Relaxed crystal structures

ZrTi2N2 (R-3m), relaxed in r2SCAN:
{"group": "R-3m", "cell": {"a": 3.099, "c": 22.242}, "sites": [["Zr", "3a", 0, 0, 0], ["Ti", "6c", 0, 0, 0.2205], ["N", "6c", 0, 0, 0.3966]]}
